Relaxed structures from a DFT study of an adlayer of CO on Si-terminated NbSi2(10-12)

They can include metastable forms and reference structures, such as a clean host or a free molecule. Learned potentials proposed many of the starting structures, and made any amorphous part.

A slab (C18Nb27O18Si60), relaxed in rev-vdW-DF2 with the first 45 atoms held:
123
Lattice="14.3393 0 0 -4.658 10.7008 0 0 0 25" pbc="T T F"
Si 10.837 1.617 6
Si 6.56 2.243 6.037
Si -0.275 5.184 6
Si 9.787 5.81 6.037
Si 2.952 8.751 6
Si -1.325 9.377 6.037
Si 13.782 0.504 6.487
Si 2.67 4.071 6.487
Si 5.897 7.638 6.487
Nb 8.364 0.541 6.881
Si 4.105 1.081 6.863
Nb 11.592 4.108 6.881
Si 7.332 4.648 6.863
Nb 0.479 7.674 6.881
Si 10.559 8.215 6.863
Nb 0.284 2.986 7.313
Nb 3.511 6.553 7.313
Nb 6.738 10.12 7.313
Nb 1.702 0.082 7.744
Nb 4.929 3.648 7.744
Nb 8.156 7.215 7.744
Si 9.119 3.031 7.763
Si -1.993 6.598 7.763
Si 1.234 10.165 7.763
Si 12.238 1.901 8.138
Si 1.126 5.468 8.138
Si 4.353 9.035 8.138
Si 6.803 2.023 8.588
Si 2.526 2.649 8.626
Si 10.03 5.59 8.588
Si 5.753 6.216 8.626
Si -1.082 9.157 8.588
Si 8.981 9.783 8.626
Si 9.748 0.911 9.076
Si -1.364 4.478 9.076
Si 1.863 8.045 9.076
Nb 4.331 0.947 9.47
Si 0.071 1.487 9.451
Nb 7.558 4.514 9.47
Si 3.298 5.054 9.451
Nb 10.785 8.081 9.47
Si 6.525 8.621 9.451
Nb 10.589 3.393 9.901
Nb -0.523 6.96 9.901
Nb 2.704 10.526 9.901
Si 5.103 3.449 10.339
Nb 0.899 4.053 10.334
Si 8.312 7.015 10.324
Nb 4.12 7.618 10.323
Si -2.797 10.569 10.344
Nb 12.007 0.469 10.351
Si 8.218 2.289 10.707
Si 11.455 5.847 10.707
Si 0.311 9.422 10.712
Si 2.73 2.36 11.138
Si 12.849 3.048 11.138
Si 5.949 5.939 11.144
Si 1.719 6.626 11.179
Si 9.199 9.525 11.217
Si 4.955 10.142 11.153
Si 9.049 4.889 11.555
Si 5.76 1.309 11.687
Si -2.138 8.446 11.659
Nb 0.318 1.423 12.144
Si 10.497 1.765 12.076
Si -0.7 5.394 12.09
Si 2.515 9.005 12.064
Nb 6.699 8.444 12.198
Nb 3.526 4.997 12.251
Nb 3.337 0.177 12.549
Nb 9.817 7.29 12.513
Nb 6.587 3.778 12.562
Nb 8.038 0.832 12.893
Si 1.232 3.798 12.889
Nb 11.19 4.334 12.901
Si 4.332 7.48 12.892
Nb 0.097 7.967 12.91
Si 7.515 6.122 13.03
Si 12.396 0.065 13.06
Si 4.185 2.65 13.195
Si -3.774 9.767 13.222
Si 8.941 3.185 13.301
Si 12.662 2.362 13.626
Si -2.203 6.717 13.585
Si 1.031 10.325 13.572
Si 5.297 10.059 13.785
Si 1.788 6.271 13.881
C 0.961 1.737 14.113
C 4.311 5.284 14.161
C 6.61 7.786 14.184
C 3.984 8.728 14.432
C 0.642 4.812 14.466
C 9.117 10.033 14.493
C 9.443 7.183 14.577
C -1.693 10.512 14.582
C 6.788 3.914 14.655
C 8.234 1.287 14.929
C 10.692 4.24 14.944
C 4.055 2.538 15.04
C 0.067 8.11 14.991
O 1.147 1.865 15.269
O 4.57 5.436 15.298
O 6.518 7.589 15.348
O -0.065 4.549 15.411
C -2.233 6.592 15.443
O 3.311 8.65 15.439
C 1.155 10.655 15.391
C 12.748 2.199 15.536
C 5.865 10.353 15.601
O 9.262 7.115 15.722
O 8.939 10.102 15.67
O -1.851 10.328 15.721
O 6.915 4.014 15.805
C 2.311 6.509 15.755
O 8.362 1.531 16.062
O 10.417 4.148 16.071
O 3.945 2.442 16.18
O 0.03 8.147 16.155
O 5.891 0.178 16.514
O -2.291 6.536 16.584
O 12.571 2.253 16.663
O 6.033 10.482 16.721
O 2.199 6.372 16.881

A slab (C18Nb27O18Si60), relaxed in rev-vdW-DF2 with the first 45 atoms held:
123
Lattice="14.3393 0 0 -4.658 10.7008 0 0 0 25" pbc="T T F"
Si 10.837 1.617 6
Si 6.56 2.243 6.037
Si -0.275 5.184 6
Si 9.787 5.81 6.037
Si 2.952 8.751 6
Si -1.325 9.377 6.037
Si 13.782 0.504 6.487
Si 2.67 4.071 6.487
Si 5.897 7.638 6.487
Nb 8.364 0.541 6.881
Si 4.105 1.081 6.863
Nb 11.592 4.108 6.881
Si 7.332 4.648 6.863
Nb 0.479 7.674 6.881
Si 10.559 8.215 6.863
Nb 0.284 2.986 7.313
Nb 3.511 6.553 7.313
Nb 6.738 10.12 7.313
Nb 1.702 0.082 7.744
Nb 4.929 3.648 7.744
Nb 8.156 7.215 7.744
Si 9.119 3.031 7.763
Si -1.993 6.598 7.763
Si 1.234 10.165 7.763
Si 12.238 1.901 8.138
Si 1.126 5.468 8.138
Si 4.353 9.035 8.138
Si 6.803 2.023 8.588
Si 2.526 2.649 8.626
Si 10.03 5.59 8.588
Si 5.753 6.216 8.626
Si -1.082 9.157 8.588
Si 8.981 9.783 8.626
Si 9.748 0.911 9.076
Si -1.364 4.478 9.076
Si 1.863 8.045 9.076
Nb 4.331 0.947 9.47
Si 0.071 1.487 9.451
Nb 7.558 4.514 9.47
Si 3.298 5.054 9.451
Nb 10.785 8.081 9.47
Si 6.525 8.621 9.451
Nb 10.589 3.393 9.901
Nb -0.523 6.96 9.901
Nb 2.704 10.526 9.901
Nb 11.995 0.485 10.345
Si 5.087 3.434 10.343
Nb 0.902 4.057 10.319
Si 8.319 6.986 10.321
Si -2.807 10.571 10.319
Nb 4.103 7.635 10.361
Si 8.243 2.285 10.674
Si 11.442 5.833 10.702
Si 0.312 9.416 10.732
Si 12.845 3.063 11.138
Si 2.781 2.398 11.19
Si 5.872 5.919 11.15
Si 1.715 6.625 11.218
Si 9.152 9.507 11.17
Si 4.947 10.157 11.204
Si 5.765 1.311 11.593
Si 9.037 4.828 11.618
Si -2.083 8.386 11.651
Si 10.442 1.86 12.114
Si -0.699 5.459 12.083
Si 2.518 9.017 12.11
Nb 0.31 1.437 12.211
Nb 6.73 8.48 12.154
Nb 3.487 4.873 12.257
Nb 3.293 0.14 12.476
Nb 6.638 3.796 12.52
Nb 9.808 7.313 12.483
Nb 7.968 0.852 12.851
Si 1.13 3.859 12.86
Nb 11.249 4.378 12.916
Si 7.476 6.18 12.941
Si 12.291 0.3 12.971
Si 4.378 7.257 12.952
Nb 0.157 8.075 13.034
Si -3.73 9.759 13.146
Si 4.365 2.504 13.243
Si -2.242 6.749 13.503
Si 8.921 3.174 13.629
Si 0.974 10.655 13.621
Si 12.891 2.63 13.692
Si 5.023 9.885 13.725
Si 1.911 6.368 13.886
C 1.152 1.81 14.098
C 7.063 8.348 14.219
C 3.535 4.311 14.284
C 10.971 0.329 14.51
C 6.392 4.359 14.542
C 0.716 4.939 14.463
C 9.613 7.028 14.554
C 4.242 8.376 14.575
C -1.551 10.512 14.558
C 5.136 1.546 14.823
C 7.964 0.603 14.94
C -1.248 7.464 14.926
C 0.8 8.749 14.91
C 9.943 9.855 14.878
C 11.368 4.659 14.997
O 1.448 1.976 15.224
O 0.058 4.673 15.435
O 7.142 8.287 15.382
C 8.898 3.228 15.487
O 3.47 4.157 15.451
O 11.082 0.927 15.561
C 13.031 2.304 15.615
O 6.267 4.68 15.653
O 9.519 6.88 15.703
O 3.973 8.105 15.727
O -1.645 10.386 15.708
C 2.396 6.544 15.816
O 5.141 1.734 15.993
O 1.034 9.005 16.029
O 9.579 9.876 15.969
O 7.953 0.438 16.088
O 11.433 4.777 16.148
O -1.255 7.446 16.111
O 8.863 3.317 16.627
O 13.205 2.351 16.74
O 2.136 6.392 16.915

A slab (C18Nb27O18Si60), relaxed in rev-vdW-DF2 with the first 45 atoms held:
123
Lattice="14.3393 0 0 -4.658 10.7008 0 0 0 25" pbc="T T F"
Si 10.837 1.617 6
Si 6.56 2.243 6.037
Si -0.275 5.184 6
Si 9.787 5.81 6.037
Si 2.952 8.751 6
Si -1.325 9.377 6.037
Si 13.782 0.504 6.487
Si 2.67 4.071 6.487
Si 5.897 7.638 6.487
Nb 8.364 0.541 6.881
Si 4.105 1.081 6.863
Nb 11.592 4.108 6.881
Si 7.332 4.648 6.863
Nb 0.479 7.674 6.881
Si 10.559 8.215 6.863
Nb 0.284 2.986 7.313
Nb 3.511 6.553 7.313
Nb 6.738 10.12 7.313
Nb 1.702 0.082 7.744
Nb 4.929 3.648 7.744
Nb 8.156 7.215 7.744
Si 9.119 3.031 7.763
Si -1.993 6.598 7.763
Si 1.234 10.165 7.763
Si 12.238 1.901 8.138
Si 1.126 5.468 8.138
Si 4.353 9.035 8.138
Si 6.803 2.023 8.588
Si 2.526 2.649 8.626
Si 10.03 5.59 8.588
Si 5.753 6.216 8.626
Si -1.082 9.157 8.588
Si 8.981 9.783 8.626
Si 9.748 0.911 9.076
Si -1.364 4.478 9.076
Si 1.863 8.045 9.076
Nb 4.331 0.947 9.47
Si 0.071 1.487 9.451
Nb 7.558 4.514 9.47
Si 3.298 5.054 9.451
Nb 10.785 8.081 9.47
Si 6.525 8.621 9.451
Nb 10.589 3.393 9.901
Nb -0.523 6.96 9.901
Nb 2.704 10.526 9.901
Nb 11.997 0.483 10.345
Si 5.087 3.425 10.344
Nb 0.903 4.052 10.318
Si 8.332 6.988 10.325
Si -2.808 10.57 10.311
Nb 4.109 7.637 10.361
Si 8.241 2.284 10.668
Si 11.447 5.845 10.71
Si 0.323 9.422 10.717
Si 12.842 3.061 11.135
Si 5.862 5.91 11.142
Si 2.784 2.403 11.192
Si 1.726 6.623 11.209
Si 9.146 9.494 11.174
Si 4.948 10.159 11.206
Si 5.761 1.29 11.607
Si 9.046 4.828 11.613
Si -2.097 8.412 11.63
Si 10.436 1.854 12.112
Si -0.688 5.446 12.077
Si 2.537 9.009 12.136
Nb 0.316 1.44 12.201
Nb 6.733 8.48 12.153
Nb 3.491 4.865 12.259
Nb 3.287 0.145 12.451
Nb 6.64 3.795 12.513
Nb 9.829 7.296 12.506
Nb 7.967 0.858 12.85
Si 1.126 3.867 12.871
Nb 11.249 4.39 12.932
Si 7.478 6.181 12.916
Nb 0.138 8.041 12.934
Si 12.297 0.305 12.972
Si 4.386 7.248 12.957
Si -3.734 9.761 13.131
Si 4.388 2.477 13.251
Si 8.921 3.178 13.632
Si -2.168 6.77 13.585
Si 0.969 10.558 13.604
Si 12.902 2.644 13.683
Si 5.023 9.891 13.72
Si 1.93 6.393 13.866
C 1.165 1.805 14.087
C 7.043 8.35 14.221
C 3.493 4.269 14.276
C 0.689 5.007 14.448
C 10.971 0.338 14.502
C 6.351 4.374 14.525
C 9.499 6.899 14.532
C -1.588 10.476 14.518
C 4.229 8.386 14.553
C 5.133 1.477 14.822
C 7.927 0.537 14.927
C 9.914 9.787 14.853
C 11.267 4.463 15.021
C 0.435 8.479 14.968
O 1.462 1.966 15.214
O 3.411 4.101 15.44
O -0.014 4.808 15.408
C -2.06 7.094 15.415
O 7.107 8.287 15.385
C 8.774 3.154 15.484
O 11.082 0.939 15.552
C 13.066 2.283 15.591
O 6.205 4.706 15.629
O 9.335 6.682 15.665
O 3.901 8.144 15.702
O -1.712 10.324 15.664
C 2.449 6.566 15.79
O 9.543 9.762 15.943
O 5.126 1.649 15.994
O 7.887 0.331 16.07
O 0.563 8.673 16.111
O 11.264 4.463 16.184
O -1.946 7.326 16.532
O 8.612 3.172 16.617
O 13.296 2.287 16.707
O 2.218 6.38 16.892

A slab (C21Nb27O21Si60), relaxed in rev-vdW-DF2 with the first 45 atoms held:
129
Lattice="14.3393 0 0 -4.658 10.7008 0 0 0 25" pbc="T T F"
Si 10.837 1.617 6
Si 6.56 2.243 6.037
Si -0.275 5.184 6
Si 9.787 5.81 6.037
Si 2.952 8.751 6
Si -1.325 9.377 6.037
Si 13.782 0.504 6.487
Si 2.67 4.071 6.487
Si 5.897 7.638 6.487
Nb 8.364 0.541 6.881
Si 4.105 1.081 6.863
Nb 11.592 4.108 6.881
Si 7.332 4.648 6.863
Nb 0.479 7.674 6.881
Si 10.559 8.215 6.863
Nb 0.284 2.986 7.313
Nb 3.511 6.553 7.313
Nb 6.738 10.12 7.313
Nb 1.702 0.082 7.744
Nb 4.929 3.648 7.744
Nb 8.156 7.215 7.744
Si 9.119 3.031 7.763
Si -1.993 6.598 7.763
Si 1.234 10.165 7.763
Si 12.238 1.901 8.138
Si 1.126 5.468 8.138
Si 4.353 9.035 8.138
Si 6.803 2.023 8.588
Si 2.526 2.649 8.626
Si 10.03 5.59 8.588
Si 5.753 6.216 8.626
Si -1.082 9.157 8.588
Si 8.981 9.783 8.626
Si 9.748 0.911 9.076
Si -1.364 4.478 9.076
Si 1.863 8.045 9.076
Nb 4.331 0.947 9.47
Si 0.071 1.487 9.451
Nb 7.558 4.514 9.47
Si 3.298 5.054 9.451
Nb 10.785 8.081 9.47
Si 6.525 8.621 9.451
Nb 10.589 3.393 9.901
Nb -0.523 6.96 9.901
Nb 2.704 10.526 9.901
Si 5.081 3.444 10.306
Nb 0.892 4.05 10.328
Si 8.31 7.01 10.334
Nb 4.128 7.625 10.324
Si -2.804 10.571 10.33
Nb 12.017 0.482 10.374
Si 8.197 2.305 10.747
Si 11.447 5.843 10.714
Si 0.323 9.417 10.704
Si 2.726 2.346 11.117
Si 5.992 5.973 11.174
Si 1.717 6.642 11.179
Si 9.207 9.531 11.181
Si 4.963 10.178 11.177
Si 12.826 3.027 11.251
Si 5.765 1.284 11.646
Si 8.988 4.855 11.641
Si -2.121 8.438 11.661
Nb 0.349 1.387 12.02
Si 10.39 1.807 11.995
Si -0.703 5.395 12.079
Si 2.552 9.014 12.077
Nb 3.525 4.989 12.207
Nb 6.722 8.456 12.221
Nb 3.313 0.173 12.53
Nb 6.493 3.709 12.477
Nb 9.839 7.317 12.489
Nb 8.029 0.862 12.939
Si 1.237 3.757 12.88
Nb 11.189 4.368 12.933
Si 4.354 7.433 12.882
Nb 0.134 7.984 12.921
Si 12.398 0.214 13.007
Si 4.112 2.625 13.151
Si 7.529 6.158 13.215
Si -3.782 9.787 13.175
Si -2.183 6.737 13.56
Si 1.02 10.348 13.555
C 9.842 2.33 13.793
Si 8.68 3.748 13.793
Si 1.811 6.23 13.845
Si 5.207 9.948 13.819
C 0.654 1.86 14.031
C 4.486 5.297 14.046
Si 12.123 2.267 14.163
C 6.775 7.973 14.266
C 0.567 4.829 14.385
C 9.101 10.183 14.393
C 6.378 3.195 14.509
C 4.046 8.55 14.506
C -1.901 10.55 14.534
C 9.643 7.504 14.571
O 10.569 1.957 14.936
C 3.585 2.727 14.93
C 8.053 5.239 14.899
C 7.973 0.793 15.031
C 11.068 4.621 15.019
C 0.339 8.15 14.992
O 0.757 1.964 15.211
O 4.801 5.479 15.17
C 5.379 0.148 15.319
O -0.169 4.634 15.329
C -2.092 7.029 15.395
O 6.735 7.863 15.438
O 3.467 8.368 15.552
O 8.93 10.335 15.569
C 5.874 10.404 15.593
O 6.279 3.031 15.664
C 2.383 6.29 15.721
O 9.551 7.612 15.723
O -2.149 10.392 15.665
C 12.897 2.295 16.035
O 3.248 2.747 16.027
O 7.827 5.41 16.055
O 8.013 0.749 16.188
O 10.943 4.694 16.171
O 0.435 8.196 16.156
O 5.18 0.386 16.422
O -2.026 7.22 16.52
O 6.117 10.452 16.705
O 2.355 6.011 16.826
O 12.992 2.44 17.154
C 8.792 3.198 17.899
O 8.331 3.504 18.888

A slab (C21Nb27O21Si60), relaxed in rev-vdW-DF2 with the first 45 atoms held:
129
Lattice="14.3393 0 0 -4.658 10.7008 0 0 0 25" pbc="T T F"
Si 10.837 1.617 6
Si 6.56 2.243 6.037
Si -0.275 5.184 6
Si 9.787 5.81 6.037
Si 2.952 8.751 6
Si -1.325 9.377 6.037
Si 13.782 0.504 6.487
Si 2.67 4.071 6.487
Si 5.897 7.638 6.487
Nb 8.364 0.541 6.881
Si 4.105 1.081 6.863
Nb 11.592 4.108 6.881
Si 7.332 4.648 6.863
Nb 0.479 7.674 6.881
Si 10.559 8.215 6.863
Nb 0.284 2.986 7.313
Nb 3.511 6.553 7.313
Nb 6.738 10.12 7.313
Nb 1.702 0.082 7.744
Nb 4.929 3.648 7.744
Nb 8.156 7.215 7.744
Si 9.119 3.031 7.763
Si -1.993 6.598 7.763
Si 1.234 10.165 7.763
Si 12.238 1.901 8.138
Si 1.126 5.468 8.138
Si 4.353 9.035 8.138
Si 6.803 2.023 8.588
Si 2.526 2.649 8.626
Si 10.03 5.59 8.588
Si 5.753 6.216 8.626
Si -1.082 9.157 8.588
Si 8.981 9.783 8.626
Si 9.748 0.911 9.076
Si -1.364 4.478 9.076
Si 1.863 8.045 9.076
Nb 4.331 0.947 9.47
Si 0.071 1.487 9.451
Nb 7.558 4.514 9.47
Si 3.298 5.054 9.451
Nb 10.785 8.081 9.47
Si 6.525 8.621 9.451
Nb 10.589 3.393 9.901
Nb -0.523 6.96 9.901
Nb 2.704 10.526 9.901
Nb 12.007 0.498 10.33
Si 5.081 3.43 10.322
Si 8.325 7.005 10.326
Nb 4.115 7.619 10.325
Si -2.794 10.576 10.332
Nb 0.893 4.044 10.357
Si 8.201 2.285 10.698
Si 11.435 5.853 10.691
Si 0.35 9.419 10.69
Si 2.771 2.369 11.149
Si 5.955 5.936 11.119
Si 9.178 9.502 11.144
Si 12.862 3.065 11.223
Si 1.704 6.612 11.166
Si 4.943 10.198 11.182
Si 5.777 1.298 11.633
Si 8.963 4.854 11.623
Si -2.104 8.441 11.625
Si 10.41 1.864 12.058
Nb 3.568 5.001 12.111
Si 2.546 8.987 12.083
Nb 0.252 1.287 12.192
Si -0.686 5.339 12.191
Nb 6.762 8.54 12.188
Nb 3.38 0.159 12.52
Nb 6.53 3.728 12.51
Nb 9.778 7.268 12.549
Si 12.241 0.272 12.882
Nb 8.014 0.863 12.916
Nb 11.145 4.393 12.863
Si 4.47 7.382 12.874
Nb 0.116 8.02 12.901
Si 1.382 3.53 12.998
Si -3.612 9.71 13.148
Si 4.139 2.624 13.159
Si 7.359 6.185 13.17
Si 8.874 3.233 13.556
Si -2.196 6.739 13.562
Si 1.063 10.331 13.58
Si 1.78 6.2 13.709
C 0.391 4.915 13.792
Si 5.097 9.87 13.848
Si 12.963 2.832 13.884
C 4.248 5.307 14.05
C 7.699 8.908 14.014
C 0.477 1.23 14.255
C 2.763 3.083 14.406
C 3.926 8.454 14.424
C 11.963 1.347 14.516
C 6.012 3.185 14.478
C 3.275 0.321 14.608
C 9.589 6.87 14.583
C 11.06 4.226 14.933
C 8.284 1.081 14.971
C 6.892 6.462 14.955
C 0.109 8.148 14.985
C -3.567 9.362 14.98
O -0.131 4.941 15.108
O 8.004 9.125 15.143
O 4.418 5.412 15.216
C 8.457 3.819 15.289
O 0.573 1.205 15.42
C -2.136 6.637 15.431
O 3.251 8.256 15.415
C 1.241 10.561 15.423
C -0.66 3.685 15.486
O 11.491 1.119 15.615
O 5.777 2.906 15.591
O 2.605 3.341 15.568
C 2.076 6.071 15.693
O 9.508 6.706 15.736
C 5.718 10.011 15.734
O 3.227 0.422 15.765
O 8.413 1.162 16.131
O 10.97 4.085 16.087
O 6.628 6.637 16.056
O 0.083 8.197 16.149
O -3.547 9.136 16.104
O 8.192 4.126 16.359
O 6.038 0.002 16.548
O -0.746 3.4 16.639
O -2.084 6.598 16.572
O 1.999 6.126 16.822
O 5.636 9.681 16.824

A slab (C21Nb27O21Si60), relaxed in rev-vdW-DF2 with the first 45 atoms held:
129
Lattice="14.3393 0 0 -4.658 10.7008 0 0 0 25" pbc="T T F"
Si 10.837 1.617 6
Si 6.56 2.243 6.037
Si -0.275 5.184 6
Si 9.787 5.81 6.037
Si 2.952 8.751 6
Si -1.325 9.377 6.037
Si 13.782 0.504 6.487
Si 2.67 4.071 6.487
Si 5.897 7.638 6.487
Nb 8.364 0.541 6.881
Si 4.105 1.081 6.863
Nb 11.592 4.108 6.881
Si 7.332 4.648 6.863
Nb 0.479 7.674 6.881
Si 10.559 8.215 6.863
Nb 0.284 2.986 7.313
Nb 3.511 6.553 7.313
Nb 6.738 10.12 7.313
Nb 1.702 0.082 7.744
Nb 4.929 3.648 7.744
Nb 8.156 7.215 7.744
Si 9.119 3.031 7.763
Si -1.993 6.598 7.763
Si 1.234 10.165 7.763
Si 12.238 1.901 8.138
Si 1.126 5.468 8.138
Si 4.353 9.035 8.138
Si 6.803 2.023 8.588
Si 2.526 2.649 8.626
Si 10.03 5.59 8.588
Si 5.753 6.216 8.626
Si -1.082 9.157 8.588
Si 8.981 9.783 8.626
Si 9.748 0.911 9.076
Si -1.364 4.478 9.076
Si 1.863 8.045 9.076
Nb 4.331 0.947 9.47
Si 0.071 1.487 9.451
Nb 7.558 4.514 9.47
Si 3.298 5.054 9.451
Nb 10.785 8.081 9.47
Si 6.525 8.621 9.451
Nb 10.589 3.393 9.901
Nb -0.523 6.96 9.901
Nb 2.704 10.526 9.901
Si 5.095 3.436 10.326
Si 8.322 7.011 10.328
Nb 4.117 7.633 10.317
Si -2.807 10.559 10.315
Nb 12.009 0.483 10.367
Nb 0.895 4.061 10.356
Si 8.213 2.286 10.695
Si 11.469 5.85 10.668
Si 0.324 9.426 10.685
Si 2.724 2.327 11.066
Si 9.214 9.505 11.15
Si 12.844 3.083 11.218
Si 5.938 5.934 11.158
Si 1.706 6.63 11.176
Si 4.976 10.209 11.234
Si 5.743 1.288 11.624
Si 8.968 4.865 11.598
Si -2.1 8.436 11.616
Nb 0.329 1.38 12.085
Si 2.521 8.997 12.063
Si 10.444 1.792 12.233
Nb 3.561 4.999 12.189
Nb 6.705 8.437 12.199
Si -0.648 5.332 12.273
Nb 3.305 0.156 12.498
Nb 6.56 3.698 12.535
Nb 9.835 7.287 12.499
Nb 7.928 0.826 12.868
Si 1.446 3.596 12.913
Nb 11.128 4.502 12.873
Si 4.363 7.427 12.853
Nb 0.118 8.067 12.918
Si 7.829 10.693 13.006
Si 7.503 6.146 13.139
Si 4.098 2.629 13.157
Si -3.764 9.751 13.16
Si 8.904 3.174 13.587
Si -2.165 6.791 13.57
Si 0.997 10.397 13.563
Si 12.895 2.716 13.687
Si 1.702 6.181 13.752
C 11.578 1.396 13.882
C 0.419 4.785 13.922
Si 5.07 9.959 13.92
C 0.9 1.628 14.077
C 4.407 5.395 14.054
C 6.863 8.32 14.268
C 9.192 10.121 14.445
C 4.006 8.475 14.505
C -1.868 10.253 14.456
C 6.318 3.305 14.564
C 9.715 7.428 14.592
C 7.808 0.583 14.928
C 3.575 2.861 14.925
C 10.955 4.683 14.947
C 7.55 5.751 14.964
C 0.406 8.212 14.98
O 11.042 1.376 15.171
O 1.08 1.697 15.24
O -0.157 4.656 15.193
O 4.744 5.588 15.172
C 5.188 0.277 15.292
C -0.914 3.463 15.388
C -1.992 6.949 15.43
O 6.937 8.265 15.434
C 10.47 0.127 15.509
C 8.946 2.952 15.457
O 3.416 8.174 15.513
C 2.146 6.067 15.648
O -2.11 9.947 15.561
O 9.007 10.302 15.605
O 6.206 3.126 15.712
O 9.66 7.516 15.748
O 3.26 2.99 16.022
O 7.695 0.387 16.073
O 10.809 4.81 16.095
O 7.573 5.508 16.085
O 0.524 8.289 16.139
O 4.896 0.561 16.36
O -1.231 3.152 16.496
O 8.917 2.859 16.594
O -1.81 7.042 16.553
O 5.685 10.526 16.655
O 2.221 5.85 16.759

A slab (C21Nb27O21Si60), relaxed in rev-vdW-DF2 with the first 45 atoms held:
129
Lattice="14.3393 0 0 -4.658 10.7008 0 0 0 25" pbc="T T F"
Si 10.837 1.617 6
Si 6.56 2.243 6.037
Si -0.275 5.184 6
Si 9.787 5.81 6.037
Si 2.952 8.751 6
Si -1.325 9.377 6.037
Si 13.782 0.504 6.487
Si 2.67 4.071 6.487
Si 5.897 7.638 6.487
Nb 8.364 0.541 6.881
Si 4.105 1.081 6.863
Nb 11.592 4.108 6.881
Si 7.332 4.648 6.863
Nb 0.479 7.674 6.881
Si 10.559 8.215 6.863
Nb 0.284 2.986 7.313
Nb 3.511 6.553 7.313
Nb 6.738 10.12 7.313
Nb 1.702 0.082 7.744
Nb 4.929 3.648 7.744
Nb 8.156 7.215 7.744
Si 9.119 3.031 7.763
Si -1.993 6.598 7.763
Si 1.234 10.165 7.763
Si 12.238 1.901 8.138
Si 1.126 5.468 8.138
Si 4.353 9.035 8.138
Si 6.803 2.023 8.588
Si 2.526 2.649 8.626
Si 10.03 5.59 8.588
Si 5.753 6.216 8.626
Si -1.082 9.157 8.588
Si 8.981 9.783 8.626
Si 9.748 0.911 9.076
Si -1.364 4.478 9.076
Si 1.863 8.045 9.076
Nb 4.331 0.947 9.47
Si 0.071 1.487 9.451
Nb 7.558 4.514 9.47
Si 3.298 5.054 9.451
Nb 10.785 8.081 9.47
Si 6.525 8.621 9.451
Nb 10.589 3.393 9.901
Nb -0.523 6.96 9.901
Nb 2.704 10.526 9.901
Si 5.076 3.444 10.3
Nb 0.878 4.057 10.339
Si 8.318 7.02 10.324
Nb 4.133 7.617 10.323
Si -2.782 10.586 10.33
Nb 12.016 0.481 10.375
Si 11.428 5.846 10.69
Si 0.333 9.407 10.713
Si 8.207 2.299 10.753
Si 2.727 2.428 11.198
Si 6.004 5.978 11.195
Si 1.738 6.604 11.157
Si 9.212 9.546 11.183
Si 4.963 10.182 11.183
Si 12.797 2.969 11.294
Si 5.775 1.275 11.647
Si 8.966 4.867 11.623
Si -2.107 8.445 11.659
Nb 0.399 1.392 12.027
Si 10.408 1.801 12.013
Si -0.803 5.476 12.032
Si 2.557 8.998 12.086
Nb 3.613 4.995 12.157
Nb 6.732 8.467 12.225
Nb 3.338 0.162 12.527
Nb 6.509 3.707 12.459
Nb 9.835 7.334 12.478
Nb 8.038 0.863 12.948
Nb 11.135 4.413 12.888
Si 4.379 7.434 12.872
Nb 0.147 7.922 12.919
Si 12.43 0.345 13.025
Si 0.586 3.81 13.041
Si 4.172 2.629 13.156
Si 7.533 6.167 13.22
Si -3.794 9.787 13.182
Si -2.21 6.768 13.596
Si 1.037 10.313 13.556
Si 1.644 5.864 13.651
C 9.9 2.37 13.782
Si 8.695 3.751 13.774
Si 5.199 9.936 13.845
C 0.904 1.607 14.049
C 4.389 5.372 14.075
Si 12.244 2.344 14.343
C 6.797 7.986 14.268
C 9.053 10.143 14.387
C 6.382 3.253 14.512
C 4.017 8.51 14.524
C -1.766 10.364 14.52
C -0.728 3.736 14.607
C 9.665 7.495 14.563
O 10.625 2.036 14.936
C 3.703 2.63 14.944
C 8.064 5.236 14.895
C 8.012 0.919 15.044
C 10.939 4.669 14.968
C 0.45 7.989 14.99
O 1.027 1.691 15.218
O 4.727 5.519 15.193
C 5.486 0.035 15.355
C -2.066 6.982 15.441
O 6.765 7.865 15.44
C 1.866 5.506 15.485
O 3.403 8.266 15.521
O -0.563 4.468 15.564
O -1.963 10.114 15.645
O 8.861 10.209 15.568
C 5.821 10.332 15.636
O 6.295 3.103 15.668
O 9.596 7.587 15.717
O 3.433 2.57 16.059
O 10.801 4.744 16.119
O 7.868 5.406 16.055
O 0.58 7.994 16.147
O 8.071 0.982 16.198
C 12.75 1.848 16.404
O 5.346 0.251 16.472
O 2.111 5.282 16.579
O -1.939 7.149 16.564
O 5.928 10.354 16.77
O 13.274 1.954 17.403
C 9.807 2.718 18.277
O 8.838 3.209 18.599
